Relaxed crystal structures

RuO3 (P6322), relaxed in r2SCAN+rVV10:
{"group": "P6_322", "cell": {"a": 4.703, "c": 4.326}, "sites": [["Ru", "2c", "1/3", "2/3", 0.25], ["O", "6g", 0.3476, 0, 0]]}

Ba2NdRuO6 (C2/m), relaxed in r2SCAN+rVV10:
{"group": "C2/m", "cell": {"a": 10.367, "b": 5.979, "c": 6.025, "beta": 125.32}, "sites": [["Ba", "4i", 0.2488, 0, 0.7471], ["Nd", "2a", 0, 0, 0], ["Ru", "2d", 0, 0.5, 0.5], ["O", "4i", 0.2714, 0, 0.2278], ["O", "8j", 0.0227, 0.2697, 0.2949]]}

LiTb2RuO6 (P21/c), relaxed in r2SCAN+rVV10:
{"group": "P2_1/c", "cell": {"a": 5.249, "b": 5.673, "c": 9.102, "beta": 124.35}, "sites": [["Li", "2a", 0, 0, 0], ["Tb", "4e", 0.228, 0.0781, 0.7485], ["Ru", "2d", 0.5, 0, 0.5], ["O", "4e", 0.1429, 0.1818, 0.447], ["O", "4e", 0.2659, 0.706, 0.4409], ["O", "4e", 0.3668, 0.0386, 0.2544]]}

NaPr2RuO6 (P21/c), relaxed in r2SCAN+rVV10:
{"group": "P2_1/c", "cell": {"a": 5.513, "b": 5.913, "c": 9.588, "beta": 124.29}, "sites": [["Na", "2a", 0, 0, 0], ["Pr", "4e", 0.2287, 0.0707, 0.7479], ["Ru", "2d", 0.5, 0, 0.5], ["O", "4e", 0.1608, 0.1756, 0.4511], ["O", "4e", 0.2703, 0.7193, 0.439], ["O", "4e", 0.376, 0.0405, 0.2673]]}

Ca2NdRuO6 (Pc), relaxed in r2SCAN+rVV10:
{"group": "Pc", "cell": {"a": 5.53, "b": 5.838, "c": 9.71, "beta": 124.72}, "sites": [["Ca", "2a", 0, 0.1886, 0], ["Ca", "2a", 0.2652, 0.2442, 0.7475], ["Nd", "2a", 0.529, 0.3141, 0.4938], ["Ru", "2a", 0.7634, 0.2485, 0.2459], ["O", "2a", 0.1081, 0.1995, 0.4761], ["O", "2a", 0.4204, 0.2964, 0.0176], ["O", "2a", 0.5295, 0.0727, 0.2997], ["O", "2a", 0.6567, 0.4702, 0.8125], ["O", "2a", 0.8667, 0.0318, 0.6793], ["O", "2a", 0.9988, 0.4303, 0.1947]]}

LiNd2RuO6 (P21/c), relaxed in r2SCAN+rVV10:
{"group": "P2_1/c", "cell": {"a": 5.406, "b": 5.693, "c": 9.369, "beta": 124.8}, "sites": [["Li", "2a", 0, 0, 0], ["Nd", "4e", 0.2341, 0.0654, 0.7489], ["Ru", "2d", 0.5, 0, 0.5], ["O", "4e", 0.1625, 0.1902, 0.455], ["O", "4e", 0.2646, 0.7129, 0.4518], ["O", "4e", 0.345, 0.0246, 0.2556]]}

Sr2DyRuO6 (P21/c), relaxed in r2SCAN+rVV10:
{"group": "P2_1/c", "cell": {"a": 5.752, "b": 5.789, "c": 9.945, "beta": 124.99}, "sites": [["Sr", "4e", 0.2582, 0.034, 0.7508], ["Dy", "2a", 0, 0, 0], ["Ru", "2d", 0.5, 0, 0.5], ["O", "4e", 0.1938, 0.0172, 0.2666], ["O", "4e", 0.2688, 0.6991, 0.0378], ["O", "4e", 0.3433, 0.2292, 0.0394]]}

SrPrMgRuO6 (Pc), relaxed in r2SCAN+rVV10:
{"group": "Pc", "cell": {"a": 5.539, "b": 5.561, "c": 9.573, "beta": 125.25}, "sites": [["Sr", "2a", 0, 0.224, 0], ["Pr", "2a", 0.4873, 0.289, 0.5007], ["Mg", "2a", 0.7458, 0.2457, 0.2505], ["Ru", "2a", 0.2459, 0.248, 0.7498], ["O", "2a", 0.0106, 0.4693, 0.7832], ["O", "2a", 0.0801, 0.0315, 0.2891], ["O", "2a", 0.4293, 0.4807, 0.2145], ["O", "2a", 0.4861, 0.0424, 0.7105], ["O", "2a", 0.5489, 0.2661, 0.9936], ["O", "2a", 0.9235, 0.2405, 0.5059]]}

Pr5Ru2O12 (C2/m), relaxed in r2SCAN+rVV10:
{"group": "C2/m", "cell": {"a": 12.816, "b": 5.975, "c": 7.666, "beta": 107.41}, "sites": [["Pr", "2a", 0, 0, 0], ["Pr", "4i", 0.3068, 0, 0.1434], ["Pr", "4i", 0.309, 0, 0.6666], ["Ru", "4h", 0, 0.2353, 0.5], ["O", "4i", 0.0009, 0, 0.6833], ["O", "4i", 0.4999, 0, 0.3318], ["O", "8j", 0.1546, 0.2506, 0.0776], ["O", "8j", 0.1578, 0.2541, 0.5777]]}
